Relaxed crystal structures

Mn3CoNi2Sb3 (P3m1), relaxed in r2SCAN:
{"group": "P3m1", "cell": {"a": 4.151, "c": 10.17}, "sites": [["Mn", "1a", 0, 0, 0.002], ["Mn", "1c", "2/3", "1/3", 0.3321], ["Mn", "1b", "1/3", "2/3", 0.6662], ["Co", "1a", 0, 0, 0.251], ["Ni", "1c", "2/3", "1/3", 0.5822], ["Ni", "1b", "1/3", "2/3", 0.9175], ["Sb", "1a", 0, 0, 0.4985], ["Sb", "1c", "2/3", "1/3", 0.8331], ["Sb", "1b", "1/3", "2/3", 0.169]]}
